Relaxed structures from a DFT study of Br on S's site in free-standing monolayer 2H-WS2

They can include metastable forms and reference structures, such as a clean host or a free molecule. Learned potentials proposed many of the starting structures, and made any amorphous part.

A slab (BrS71W36, charge +2, net moment 1 μB), relaxed in r2SCAN+rVV10:
108
Lattice="19.0199 0 0 -9.5099 16.4717 0 0 0 19" pbc="T T F"
S 3.155 1.844 7.822
S 6.333 1.833 7.789
S 9.51 1.832 7.779
S 12.687 1.833 7.79
S 15.865 1.844 7.823
S -1.59 4.555 7.823
S 1.589 4.555 7.822
S 4.751 4.573 7.795
S 7.923 4.575 7.779
S 11.097 4.575 7.779
S 14.268 4.573 7.796
S -3.17 7.312 7.789
S 0 7.299 7.8
S 3.169 7.313 7.789
S 6.339 7.318 7.779
S 9.509 7.32 7.776
S 12.68 7.318 7.78
S -4.758 10.064 7.779
S -1.586 10.058 7.782
S 1.586 10.058 7.782
S 4.757 10.064 7.78
S 7.926 10.067 7.779
S 11.093 10.066 7.779
S -6.347 12.815 7.789
S -3.177 12.813 7.782
S 0 12.811 7.779
S 3.177 12.814 7.782
S 6.347 12.815 7.79
S 9.509 12.815 7.796
S -7.945 15.562 7.823
S -4.774 15.566 7.799
S -1.591 15.56 7.781
S 1.592 15.56 7.782
S 4.774 15.566 7.8
S 7.945 15.562 7.823
S -0.001 1.83 7.915
W 6.338 0.002 9.349
W 9.511 0.001 9.339
W 7.926 2.748 9.342
W 11.093 2.747 9.343
W 6.343 5.491 9.346
W 9.51 5.491 9.338
W 12.675 5.493 9.346
W -1.587 8.233 9.35
W 1.586 8.232 9.35
W 4.759 8.235 9.343
W 7.925 8.235 9.338
W 11.093 8.233 9.338
W 14.262 8.235 9.343
W -3.173 10.979 9.339
W 0.001 10.979 9.339
W 3.172 10.981 9.34
W 6.341 10.977 9.343
W 9.51 10.975 9.346
W 12.678 10.978 9.342
W -4.758 13.725 9.349
W -1.587 13.728 9.339
W 1.586 13.726 9.339
W 3.161 0.005 9.379
W 12.682 0.003 9.35
W 15.859 0.004 9.38
W 4.765 2.749 9.366
W 14.256 2.749 9.367
W 1.619 2.765 9.412
W 17.401 2.765 9.413
W 0 5.48 9.38
W 3.178 5.496 9.367
W 15.84 5.496 9.367
W 4.76 13.726 9.35
W 7.924 13.716 9.367
W 11.096 13.715 9.366
W 9.511 16.432 9.413
S 3.211 1.831 10.948
S 6.356 1.829 10.914
S 9.51 1.83 10.902
S 12.664 1.83 10.914
S 15.809 1.83 10.949
S -1.606 4.611 10.949
S 1.606 4.61 10.948
S 4.772 4.585 10.923
S 7.93 4.577 10.903
S 11.089 4.577 10.904
S 14.247 4.585 10.923
S -3.179 7.334 10.915
S 0 7.329 10.919
S 3.178 7.335 10.914
S 6.345 7.323 10.903
S 9.509 7.32 10.899
S 12.674 7.324 10.903
S -4.756 10.065 10.902
S -1.586 10.069 10.902
S 1.586 10.069 10.902
S 4.755 10.065 10.902
S 7.924 10.059 10.904
S 11.095 10.059 10.903
S -6.332 12.797 10.914
S -3.168 12.809 10.902
S 0 12.811 10.897
S 3.168 12.809 10.902
S 6.332 12.796 10.914
S 9.51 12.79 10.923
S -7.904 15.52 10.948
S 7.906 15.52 10.949
S -4.748 15.552 10.919
S -1.582 15.555 10.902
S 1.582 15.555 10.902
S 4.748 15.552 10.919
Br 0 1.83 11.224

A slab (BrS71W36, charge +1), relaxed in r2SCAN+rVV10:
108
Lattice="19.0199 0 0 -9.5099 16.4717 0 0 0 19" pbc="T T F"
S 3.158 1.844 7.823
S 6.336 1.832 7.791
S 9.511 1.831 7.781
S 12.685 1.832 7.791
S 15.863 1.843 7.824
S -1.591 4.558 7.823
S 1.591 4.558 7.823
S 4.754 4.574 7.797
S 7.924 4.576 7.781
S 11.096 4.576 7.781
S 14.267 4.574 7.798
S -3.17 7.315 7.791
S 0 7.303 7.801
S 3.17 7.315 7.791
S 6.341 7.319 7.781
S 9.51 7.32 7.777
S 12.68 7.319 7.781
S -4.756 10.065 7.781
S -1.585 10.06 7.783
S 1.586 10.06 7.783
S 4.757 10.065 7.781
S 7.926 10.066 7.781
S 11.094 10.066 7.781
S -6.344 12.813 7.791
S -3.175 12.813 7.783
S 0 12.811 7.779
S 3.176 12.814 7.783
S 6.345 12.814 7.791
S 9.51 12.813 7.798
S -7.943 15.56 7.824
S -4.771 15.565 7.801
S -1.589 15.559 7.783
S 1.59 15.559 7.783
S 4.772 15.565 7.802
S 7.944 15.56 7.824
S 0 1.83 7.914
W 9.51 0 9.344
W 7.928 2.747 9.346
W 11.093 2.747 9.346
W 6.345 5.493 9.349
W 9.51 5.491 9.342
W 4.759 8.237 9.346
W 7.926 8.235 9.342
W 11.094 8.234 9.342
W 14.261 8.237 9.346
W -3.171 10.98 9.344
W 0 10.98 9.343
W 3.171 10.98 9.344
W 6.341 10.977 9.347
W 12.68 10.977 9.346
W -1.585 13.726 9.343
W 1.586 13.726 9.343
W 3.163 0.004 9.381
W 6.341 0.002 9.353
W 12.68 0.001 9.354
W 15.858 0.003 9.382
W 4.766 2.749 9.369
W 14.254 2.749 9.369
W 1.62 2.766 9.412
W 17.4 2.765 9.413
W 0 5.483 9.381
W 3.179 5.498 9.369
W 12.675 5.493 9.35
W 15.841 5.498 9.369
W -1.587 8.235 9.353
W 1.587 8.235 9.353
W 9.51 10.975 9.35
W -4.756 13.725 9.353
W 4.757 13.725 9.354
W 7.924 13.715 9.37
W 11.097 13.714 9.369
W 9.511 16.431 9.413
S 3.212 1.831 10.95
S 6.358 1.829 10.919
S 9.51 1.829 10.908
S 12.663 1.829 10.919
S 1.606 4.611 10.95
S 4.773 4.586 10.926
S 7.931 4.577 10.909
S 11.089 4.577 10.91
S 14.247 4.586 10.927
S -3.178 7.336 10.919
S 0 7.331 10.923
S 3.179 7.336 10.919
S 6.345 7.324 10.91
S 9.51 7.32 10.906
S 12.675 7.324 10.91
S -4.754 10.066 10.908
S -1.585 10.07 10.909
S 1.585 10.07 10.909
S 4.755 10.066 10.908
S 7.924 10.059 10.91
S 11.096 10.059 10.91
S -6.33 12.796 10.919
S -3.166 12.809 10.909
S 0 12.811 10.905
S 3.167 12.809 10.909
S 6.331 12.796 10.919
S 9.511 12.79 10.927
S -4.746 15.551 10.923
S -1.581 15.554 10.909
S 1.582 15.554 10.909
S 4.747 15.551 10.924
S 15.808 1.83 10.951
S -1.606 4.612 10.95
S -7.903 15.519 10.95
S 7.906 15.52 10.951
Br 0.001 1.83 11.223

A slab (BrS71W36, net moment 1 μB), relaxed in r2SCAN+rVV10:
108
Lattice="19.0199 0 0 -9.5099 16.4717 0 0 0 19" pbc="T T F"
S 3.197 1.818 7.685
S 6.352 1.825 7.699
S 9.516 1.828 7.707
S 12.687 1.829 7.724
S 1.588 4.603 7.685
S 4.762 4.579 7.696
S 7.933 4.576 7.7
S 11.101 4.575 7.713
S 14.271 4.572 7.734
S -3.168 7.31 7.729
S -0.007 7.308 7.724
S 3.172 7.332 7.699
S 6.345 7.326 7.7
S 9.515 7.323 7.708
S 12.683 7.319 7.719
S -4.756 10.065 7.72
S -1.587 10.062 7.718
S 1.583 10.066 7.71
S 4.757 10.072 7.708
S 7.928 10.071 7.713
S 11.096 10.069 7.719
S -6.348 12.818 7.729
S -3.174 12.81 7.718
S -0.001 12.81 7.713
S 3.174 12.815 7.715
S 6.343 12.817 7.724
S 9.51 12.818 7.735
S -4.768 15.556 7.724
S -1.585 15.553 7.71
S 1.591 15.557 7.715
S 4.771 15.565 7.737
S -0.013 1.822 7.837
S 15.87 1.839 7.769
S -1.593 4.541 7.763
S -7.959 15.566 7.764
S 7.944 15.569 7.769
W 1.654 2.783 9.214
W 3.163 0.01 9.292
W 6.342 0.002 9.271
W 9.51 -0.001 9.272
W 12.678 -0.001 9.287
W 15.85 -0.001 9.325
W 4.769 2.744 9.257
W 7.929 2.746 9.265
W 11.092 2.745 9.277
W 14.253 2.746 9.304
W 0.005 5.478 9.293
W 3.176 5.503 9.257
W 6.346 5.494 9.259
W 9.511 5.491 9.269
W 12.678 5.491 9.285
W 15.845 5.491 9.306
W -4.756 8.236 9.284
W -1.584 8.236 9.286
W 1.588 8.236 9.271
W 4.758 8.238 9.265
W 7.926 8.236 9.269
W 11.095 8.236 9.277
W -6.34 10.98 9.284
W -3.169 10.981 9.281
W 0 10.98 9.276
W 3.169 10.981 9.273
W 6.339 10.978 9.277
W 9.51 10.978 9.285
W -4.754 13.726 9.285
W -1.585 13.726 9.276
W 1.584 13.725 9.276
W 4.753 13.724 9.287
W 7.92 13.715 9.304
W 11.094 13.721 9.307
W 17.408 2.747 9.371
W 9.498 16.448 9.372
S 6.345 1.834 10.83
S 9.505 1.83 10.834
S 3.178 1.853 10.83
S 1.609 4.569 10.829
S 4.763 4.58 10.817
S 7.924 4.577 10.827
S 11.087 4.576 10.839
S 0.009 7.321 10.842
S 3.176 7.322 10.83
S 6.341 7.319 10.827
S 9.507 7.319 10.834
S 12.676 7.323 10.845
S -4.754 10.066 10.845
S -1.582 10.069 10.844
S 1.586 10.064 10.836
S 4.752 10.061 10.834
S 7.921 10.058 10.84
S 11.095 10.061 10.845
S -3.165 12.812 10.844
S -0.001 12.81 10.838
S 3.164 12.805 10.841
S -4.75 15.563 10.842
S -1.585 15.558 10.836
S 1.577 15.553 10.841
S 12.659 1.827 10.852
S 15.794 1.827 10.892
S -1.591 4.611 10.883
S 14.249 4.582 10.862
S -3.172 7.333 10.853
S -6.33 12.803 10.853
S 6.327 12.794 10.852
S 9.508 12.794 10.863
S -7.896 15.533 10.883
S 4.738 15.546 10.862
S 7.895 15.51 10.893
Br -0.135 1.752 11.315

A slab (BrS71W36, charge +1), relaxed in HSE06:
108
Lattice="18.9535 0 0 -9.4768 16.4142 0 0 0 19" pbc="T T F"
S 3.147 1.837 7.833
S 6.314 1.826 7.802
S 9.477 1.825 7.792
S 12.64 1.826 7.801
S 15.808 1.838 7.832
S -1.585 4.542 7.832
S 1.585 4.542 7.832
S 4.737 4.558 7.808
S 7.897 4.56 7.793
S 11.057 4.56 7.793
S 14.217 4.559 7.807
S -3.159 7.291 7.801
S 0 7.279 7.811
S 3.159 7.291 7.801
S 6.318 7.294 7.793
S 9.477 7.295 7.79
S 12.635 7.294 7.793
S -4.739 10.031 7.792
S -1.58 10.027 7.794
S 1.58 10.026 7.794
S 4.74 10.03 7.792
S 7.899 10.031 7.793
S 11.055 10.031 7.793
S -6.322 12.769 7.802
S -3.163 12.769 7.794
S 0 12.767 7.791
S 3.163 12.769 7.794
S 6.322 12.769 7.801
S 9.477 12.768 7.808
S -7.915 15.506 7.833
S -4.753 15.511 7.812
S -1.584 15.505 7.794
S 1.583 15.505 7.794
S 4.753 15.511 7.811
S 7.916 15.506 7.832
S 0 1.824 7.917
W 9.477 5.472 9.35
W 7.899 8.206 9.35
W 11.055 8.206 9.35
W 0 10.942 9.35
W 1.58 13.679 9.35
W 3.153 0.004 9.387
W 6.319 0.002 9.36
W 9.477 0 9.351
W 12.635 0.001 9.359
W 15.801 0.004 9.385
W 4.749 2.739 9.374
W 7.9 2.738 9.353
W 11.054 2.738 9.353
W 14.205 2.739 9.373
W 1.613 2.755 9.416
W 17.342 2.755 9.416
W 0 5.464 9.385
W 3.167 5.479 9.374
W 6.323 5.474 9.356
W 12.631 5.474 9.356
W 15.786 5.479 9.373
W -1.581 8.207 9.359
W 1.581 8.207 9.359
W 4.742 8.209 9.353
W 14.212 8.209 9.353
W -3.159 10.943 9.351
W 3.16 10.943 9.35
W 6.318 10.939 9.353
W 9.477 10.937 9.357
W 12.635 10.939 9.353
W -4.739 13.677 9.36
W -1.58 13.679 9.35
W 4.74 13.677 9.359
W 7.895 13.668 9.374
W 11.059 13.668 9.374
W 9.477 16.376 9.417
S 6.335 1.823 10.921
S 9.477 1.823 10.911
S 12.619 1.823 10.92
S 15.753 1.824 10.949
S -1.6 4.596 10.95
S 1.6 4.596 10.95
S 4.756 4.57 10.927
S 7.903 4.562 10.912
S 11.051 4.561 10.912
S 14.198 4.569 10.926
S -3.167 7.311 10.92
S 0 7.306 10.924
S 3.167 7.311 10.92
S 6.323 7.299 10.912
S 9.477 7.295 10.908
S 12.631 7.299 10.912
S -4.738 10.031 10.911
S -1.579 10.035 10.911
S 1.58 10.035 10.911
S 4.738 10.031 10.91
S 7.896 10.025 10.912
S 11.057 10.025 10.912
S 9.477 12.747 10.927
S -6.308 12.752 10.921
S -3.155 12.764 10.911
S 0 12.767 10.907
S 3.155 12.765 10.911
S 6.309 12.752 10.92
S -4.729 15.497 10.925
S -1.575 15.5 10.911
S 1.576 15.5 10.911
S 4.729 15.497 10.924
S 7.876 15.466 10.95
S 3.201 1.824 10.95
S -7.876 15.466 10.95
Br 0 1.824 11.21

A slab (BrS71W36, net moment 1 μB), relaxed in HSE06:
108
Lattice="18.9535 0 0 -9.4768 16.4142 0 0 0 19" pbc="T T F"
S 3.188 1.805 7.685
S 6.33 1.818 7.7
S 9.484 1.821 7.71
S 12.644 1.823 7.728
S 1.578 4.593 7.686
S 4.745 4.563 7.696
S 7.906 4.56 7.702
S 11.064 4.56 7.716
S 14.222 4.556 7.739
S -3.158 7.285 7.734
S -0.008 7.285 7.728
S 3.16 7.309 7.7
S 6.323 7.302 7.702
S 9.482 7.298 7.711
S 12.639 7.294 7.723
S -4.739 10.03 7.725
S -1.582 10.027 7.722
S 1.577 10.032 7.713
S 4.74 10.038 7.71
S 7.901 10.037 7.717
S 11.057 10.035 7.723
S -6.326 12.772 7.734
S -3.164 12.766 7.722
S -0.001 12.766 7.716
S 3.163 12.772 7.719
S 6.321 12.774 7.729
S 9.477 12.774 7.74
S -4.751 15.5 7.727
S -1.579 15.499 7.713
S 1.586 15.503 7.718
S 4.755 15.512 7.742
S -0.015 1.815 7.836
S 15.817 1.834 7.777
S -1.589 4.524 7.77
S -7.933 15.512 7.77
S 7.918 15.516 7.778
W 1.648 2.774 9.205
W 3.153 0.005 9.292
W 6.321 0.002 9.269
W 9.477 -0.001 9.271
W 12.634 -0.001 9.287
W 15.794 -0.001 9.327
W 4.753 2.734 9.252
W 7.901 2.736 9.262
W 11.054 2.736 9.275
W 14.203 2.737 9.304
W 0.002 5.463 9.293
W 3.165 5.485 9.252
W 6.324 5.475 9.255
W 9.478 5.472 9.267
W 12.633 5.472 9.285
W 15.789 5.473 9.307
W -4.739 8.207 9.284
W -1.579 8.208 9.286
W 1.582 8.208 9.27
W 4.74 8.21 9.262
W 7.898 8.208 9.267
W 11.056 8.207 9.277
W -6.318 10.942 9.284
W -3.158 10.943 9.281
W 0 10.942 9.275
W 3.158 10.943 9.271
W 6.317 10.94 9.275
W 9.477 10.94 9.285
W -4.737 13.678 9.285
W -1.58 13.678 9.275
W 1.579 13.678 9.275
W 4.736 13.677 9.287
W 7.892 13.667 9.304
W 11.055 13.673 9.307
W 17.351 2.738 9.375
W 9.467 16.394 9.375
S 3.166 1.848 10.82
S 6.322 1.829 10.822
S 9.471 1.824 10.827
S 12.613 1.821 10.847
S 1.604 4.552 10.819
S 4.745 4.563 10.807
S 7.895 4.561 10.819
S 11.047 4.56 10.833
S -3.161 7.308 10.85
S 0.009 7.298 10.837
S 3.166 7.296 10.822
S 6.318 7.292 10.819
S 9.473 7.293 10.828
S 12.631 7.298 10.84
S -4.737 10.032 10.841
S -1.576 10.034 10.839
S 1.581 10.029 10.83
S 4.735 10.025 10.828
S 7.893 10.022 10.833
S 11.056 10.025 10.84
S 6.304 12.749 10.847
S -6.308 12.758 10.85
S -3.154 12.768 10.839
S 0 12.766 10.833
S 3.152 12.761 10.835
S -4.731 15.509 10.837
S -1.58 15.504 10.829
S 1.571 15.499 10.835
S 15.737 1.821 10.888
S -1.584 4.599 10.879
S 14.199 4.567 10.858
S 9.475 12.749 10.858
S -7.865 15.479 10.879
S 4.72 15.492 10.858
S 7.867 15.454 10.888
Br -0.148 1.738 11.315

A slab (BrS71W36, charge -1), relaxed in r2SCAN+rVV10:
108
Lattice="19.0199 0 0 -9.5099 16.4717 0 0 0 19" pbc="T T F"
S -0.031 1.814 7.55
S 3.186 1.824 7.497
S 6.35 1.827 7.531
S 1.587 4.591 7.499
S 4.765 4.581 7.525
S 7.937 4.577 7.544
S 3.172 7.33 7.533
S 6.347 7.329 7.544
S -1.583 15.553 7.55
S 9.52 1.829 7.553
S 12.695 1.827 7.575
S -1.589 4.498 7.625
S 11.106 4.575 7.567
S 14.274 4.571 7.588
S -3.165 7.297 7.583
S -0.009 7.306 7.555
S 9.519 7.325 7.561
S 12.687 7.319 7.575
S -4.757 10.064 7.572
S -1.589 10.059 7.564
S 1.583 10.067 7.551
S 4.758 10.074 7.554
S 7.93 10.075 7.567
S 11.097 10.072 7.574
S -6.358 12.826 7.581
S -3.177 12.809 7.563
S 0.001 12.811 7.557
S 3.178 12.819 7.565
S 6.344 12.825 7.574
S 9.51 12.82 7.586
S -7.995 15.591 7.622
S -4.771 15.555 7.552
S 1.597 15.558 7.565
S 4.783 15.572 7.593
S 15.913 1.853 7.664
S 7.977 15.599 7.663
W 1.579 2.738 8.991
W 3.164 0.026 9.11
W 6.336 0.003 9.104
W 9.509 -0.001 9.116
W 12.683 -0.002 9.141
W 4.756 2.746 9.079
W 7.924 2.744 9.105
W 11.095 2.741 9.127
W 0.02 5.471 9.114
W 3.172 5.49 9.08
W 6.343 5.492 9.097
W 9.511 5.49 9.118
W 12.683 5.49 9.14
W -4.749 8.234 9.137
W -1.578 8.228 9.129
W 1.586 8.23 9.106
W 4.753 8.234 9.106
W 7.926 8.236 9.118
W 11.098 8.237 9.132
W -6.339 10.987 9.136
W -3.169 10.981 9.128
W 0 10.979 9.118
W 3.169 10.979 9.117
W 6.336 10.983 9.127
W 9.511 10.984 9.139
W -4.758 13.735 9.126
W -1.586 13.727 9.117
W 1.584 13.725 9.123
W 4.756 13.729 9.141
W 15.851 0 9.192
W 0.012 0.121 9.248
W 14.248 2.755 9.157
W 15.843 5.477 9.161
W 7.925 13.705 9.155
W 11.08 13.727 9.159
W -1.477 2.694 9.251
S 3.123 1.864 10.636
S 1.593 4.513 10.636
S 4.751 4.572 10.644
S 6.325 1.835 10.661
S 9.498 1.829 10.678
S 12.661 1.826 10.708
S 15.814 1.838 10.736
S -1.556 4.593 10.727
S 7.917 4.573 10.668
S 11.086 4.574 10.689
S 14.255 4.579 10.72
S -3.16 7.324 10.702
S 0.017 7.304 10.676
S 3.168 7.304 10.663
S 6.335 7.314 10.669
S 9.506 7.318 10.684
S 12.68 7.324 10.698
S -4.751 10.069 10.695
S -1.579 10.064 10.686
S 1.585 10.056 10.674
S 4.749 10.055 10.679
S 7.92 10.059 10.689
S 11.098 10.065 10.698
S -6.333 12.819 10.7
S -3.168 12.817 10.685
S -0.003 12.809 10.681
S 3.162 12.803 10.687
S 6.328 12.797 10.708
S 9.509 12.801 10.718
S 4.738 15.546 10.723
S 7.917 15.521 10.734
S -7.894 15.573 10.724
S -4.76 15.578 10.673
S -1.593 15.561 10.673
S 1.574 15.553 10.687
Br -0.27 1.677 11.503

A slab (BrS71W36, charge -1, net moment 2 μB), relaxed in r2SCAN+rVV10:
108
Lattice="19.0199 0 0 -9.5099 16.4717 0 0 0 19" pbc="T T F"
S 3.188 1.816 7.568
S 6.347 1.823 7.574
S 9.51 1.826 7.576
S 12.673 1.823 7.574
S 15.832 1.816 7.568
S -1.594 4.577 7.557
S 1.595 4.577 7.557
S 4.759 4.575 7.573
S 7.927 4.575 7.574
S 11.093 4.575 7.574
S 14.262 4.575 7.573
S -3.171 7.325 7.574
S 0 7.31 7.58
S 3.171 7.325 7.574
S 6.342 7.326 7.578
S 9.51 7.326 7.58
S 12.679 7.326 7.578
S -4.757 10.072 7.585
S -1.585 10.067 7.581
S 1.586 10.067 7.581
S 4.757 10.071 7.585
S 7.927 10.075 7.591
S 11.093 10.075 7.591
S -6.347 12.824 7.603
S -3.174 12.813 7.589
S 0 12.81 7.584
S 3.175 12.813 7.589
S 6.348 12.824 7.603
S 9.51 12.826 7.613
S -4.771 15.558 7.601
S -1.587 15.553 7.582
S 1.588 15.553 7.582
S 4.771 15.558 7.6
S 0 1.806 7.664
S -7.966 15.582 7.657
S 7.967 15.582 7.657
W 6.343 -0.001 9.147
W 12.678 0 9.147
W 4.767 2.742 9.134
W 7.928 2.744 9.138
W 11.093 2.744 9.137
W 14.254 2.742 9.133
W 1.628 2.754 9.103
W 17.392 2.755 9.103
W -3.17 5.493 9.132
W 0 5.466 9.134
W 3.17 5.493 9.132
W 6.343 5.492 9.135
W 9.51 5.49 9.137
W 12.678 5.492 9.135
W -4.753 8.235 9.141
W -1.584 8.234 9.139
W 1.585 8.234 9.139
W 4.754 8.235 9.141
W 7.925 8.237 9.144
W 11.096 8.237 9.144
W -3.167 10.98 9.147
W 0 10.979 9.144
W 3.168 10.98 9.147
W -1.584 13.725 9.147
W 1.585 13.725 9.147
W 0 16.469 9.142
W 3.168 0.012 9.176
W 15.852 0.012 9.176
W -6.338 10.982 9.154
W 6.338 10.982 9.154
W 9.51 10.984 9.161
W -7.924 13.723 9.183
W -4.751 13.727 9.16
W 4.752 13.727 9.16
W 7.925 13.723 9.183
W 0 0.024 9.283
S 6.345 1.833 10.705
S 9.51 1.83 10.701
S 12.675 1.833 10.704
S 3.177 1.853 10.712
S 15.843 1.853 10.711
S -1.586 4.557 10.696
S 1.586 4.557 10.696
S 4.757 4.577 10.693
S 7.926 4.576 10.699
S 11.095 4.576 10.699
S 14.263 4.577 10.692
S -3.167 7.315 10.701
S 0 7.303 10.693
S 3.167 7.315 10.701
S 6.339 7.317 10.702
S 9.51 7.318 10.703
S 12.682 7.317 10.702
S -4.75 10.06 10.709
S -1.582 10.059 10.706
S 1.583 10.059 10.706
S 4.751 10.06 10.709
S 7.922 10.06 10.715
S 11.098 10.06 10.715
S -6.326 12.802 10.728
S -3.162 12.808 10.715
S 0 12.808 10.708
S 3.163 12.808 10.715
S 6.327 12.802 10.727
S 9.51 12.8 10.74
S -4.745 15.561 10.721
S -1.582 15.557 10.708
S 1.583 15.557 10.707
S 4.745 15.561 10.721
S -7.889 15.528 10.766
S 7.89 15.528 10.765
Br 0 1.63 11.443

A slab (BrS71W36, charge -1), relaxed in HSE06:
108
Lattice="18.9535 0 0 -9.4768 16.4142 0 0 0 19" pbc="T T F"
S 3.187 1.812 7.519
S 1.582 4.588 7.52
S -0.04 1.802 7.612
S 6.331 1.82 7.558
S 9.486 1.823 7.579
S 12.649 1.821 7.602
S 4.752 4.567 7.551
S 7.911 4.562 7.571
S 11.069 4.56 7.594
S 14.227 4.554 7.616
S -3.154 7.27 7.612
S -0.008 7.284 7.582
S 3.162 7.308 7.558
S 6.327 7.305 7.571
S 9.486 7.301 7.587
S 12.643 7.294 7.602
S -4.741 10.029 7.6
S -1.584 10.025 7.591
S 1.578 10.034 7.577
S 4.743 10.039 7.58
S 7.904 10.042 7.594
S 11.059 10.038 7.602
S -6.337 12.783 7.611
S -3.166 12.765 7.59
S 0 12.766 7.583
S 3.166 12.774 7.59
S 6.323 12.779 7.602
S 9.479 12.779 7.616
S -4.752 15.5 7.581
S -1.577 15.499 7.576
S 1.59 15.504 7.59
S 4.763 15.516 7.618
S 15.852 1.842 7.689
S -1.583 4.484 7.654
S -7.965 15.537 7.654
S 7.942 15.543 7.69
W 1.592 2.74 9.002
W 3.158 0.028 9.134
W 6.317 0.003 9.126
W 9.476 0 9.138
W 4.743 2.737 9.1
W 7.898 2.735 9.127
W 11.055 2.732 9.149
W 0.023 5.456 9.135
W 3.162 5.474 9.1
W 6.323 5.474 9.118
W 9.48 5.472 9.14
W 1.582 8.204 9.127
W 4.738 8.207 9.128
W 7.9 8.209 9.14
W 0 10.941 9.14
W 3.158 10.941 9.138
W 6.315 10.943 9.149
W -1.58 13.679 9.14
W 1.578 13.677 9.144
W 14.199 2.743 9.18
W 12.64 5.471 9.162
W 15.792 5.457 9.186
W -4.733 8.205 9.16
W -1.573 8.201 9.151
W 11.059 8.209 9.154
W -6.317 10.948 9.16
W -3.158 10.943 9.151
W 9.479 10.947 9.162
W -4.74 13.687 9.151
W 4.737 13.68 9.162
W 7.896 13.661 9.18
W 11.043 13.684 9.186
W 3.16 16.412 9.162
W 6.313 16.411 9.216
W 0.002 0.091 9.283
W -1.503 2.692 9.283
S 6.305 1.831 10.678
S 9.465 1.823 10.695
S 12.614 1.819 10.724
S 3.113 1.864 10.651
S 1.592 4.498 10.65
S -1.547 4.587 10.749
S 4.736 4.557 10.659
S 7.89 4.559 10.686
S 11.048 4.558 10.707
S 14.205 4.562 10.738
S -3.149 7.299 10.72
S 0.019 7.282 10.692
S 3.158 7.28 10.679
S 6.314 7.289 10.686
S 9.473 7.293 10.702
S 12.636 7.298 10.716
S -4.733 10.034 10.713
S -1.573 10.03 10.704
S 1.581 10.022 10.692
S 4.732 10.021 10.696
S 7.892 10.024 10.707
S 11.059 10.03 10.716
S 6.303 12.75 10.724
S -6.309 12.773 10.72
S -3.156 12.773 10.704
S -0.003 12.765 10.698
S 3.15 12.758 10.704
S 9.475 12.757 10.738
S -7.857 15.518 10.749
S -4.74 15.525 10.691
S -1.586 15.507 10.691
S 1.567 15.498 10.704
S 4.715 15.489 10.74
S 15.745 1.826 10.759
S 7.876 15.459 10.759
Br -0.297 1.656 11.481

A slab (BrS71W36, charge -1, net moment 2 μB), relaxed in HSE06:
108
Lattice="18.9535 0 0 -9.4768 16.4142 0 0 0 19" pbc="T T F"
S 3.18 1.804 7.567
S 6.326 1.816 7.574
S 9.477 1.819 7.576
S 12.628 1.816 7.574
S 15.774 1.804 7.567
S -1.588 4.571 7.552
S 1.588 4.571 7.552
S 4.742 4.56 7.572
S 7.899 4.559 7.573
S 11.054 4.559 7.573
S 14.212 4.56 7.572
S -3.16 7.303 7.573
S 0 7.29 7.579
S 3.161 7.303 7.573
S 6.32 7.301 7.577
S 9.477 7.3 7.579
S 12.634 7.301 7.577
S -4.74 10.038 7.585
S -1.58 10.034 7.581
S 1.58 10.034 7.581
S 4.741 10.038 7.585
S 7.899 10.04 7.591
S 11.054 10.04 7.591
S -6.326 12.779 7.604
S -3.163 12.77 7.59
S 0 12.767 7.585
S 3.164 12.77 7.59
S 6.326 12.779 7.604
S 9.477 12.78 7.613
S -4.754 15.503 7.602
S -1.582 15.499 7.583
S 1.582 15.499 7.583
S 4.754 15.503 7.602
S 0 1.797 7.665
S -7.94 15.527 7.662
S 7.94 15.527 7.662
W 6.321 0 9.143
W 12.633 0 9.143
W 4.75 2.732 9.127
W 7.9 2.734 9.132
W 11.054 2.734 9.132
W 14.203 2.732 9.127
W 1.625 2.754 9.092
W 17.329 2.754 9.092
W -3.159 5.477 9.125
W 0 5.455 9.128
W 3.159 5.477 9.125
W 6.321 5.473 9.129
W 9.477 5.472 9.132
W 12.633 5.473 9.129
W -4.737 8.208 9.136
W -1.58 8.207 9.134
W 1.58 8.207 9.134
W 4.738 8.208 9.136
W 7.897 8.208 9.139
W 11.057 8.208 9.139
W -6.316 10.944 9.15
W -3.157 10.943 9.143
W 0 10.942 9.14
W 3.157 10.943 9.144
W -1.579 13.678 9.144
W 1.579 13.678 9.144
W 0 16.412 9.138
W 3.157 0.007 9.174
W 15.797 0.007 9.174
W 6.316 10.943 9.15
W 9.477 10.944 9.156
W -4.735 13.679 9.157
W 4.736 13.679 9.157
W 7.897 13.674 9.18
W 11.057 13.674 9.18
W 0 0.016 9.285
S 3.164 1.849 10.698
S 6.322 1.828 10.694
S 9.477 1.825 10.692
S 12.632 1.828 10.695
S 15.79 1.849 10.698
S -1.579 4.545 10.684
S 1.579 4.545 10.683
S 4.739 4.561 10.681
S 7.897 4.56 10.688
S 11.056 4.56 10.688
S 14.214 4.561 10.681
S -3.156 7.291 10.691
S 0 7.282 10.684
S 3.157 7.291 10.691
S 6.317 7.292 10.692
S 9.477 7.292 10.693
S 12.637 7.292 10.692
S -4.734 10.025 10.7
S -1.577 10.026 10.697
S 1.577 10.026 10.697
S 4.734 10.025 10.701
S 7.894 10.024 10.705
S 11.059 10.024 10.705
S -6.304 12.756 10.719
S -3.152 12.763 10.706
S 0 12.764 10.7
S 3.152 12.763 10.706
S 6.305 12.756 10.719
S 9.477 12.753 10.732
S -4.726 15.506 10.714
S -1.576 15.503 10.699
S 1.576 15.503 10.699
S 4.727 15.506 10.714
S -7.858 15.469 10.759
S 7.859 15.469 10.759
Br 0 1.6 11.448
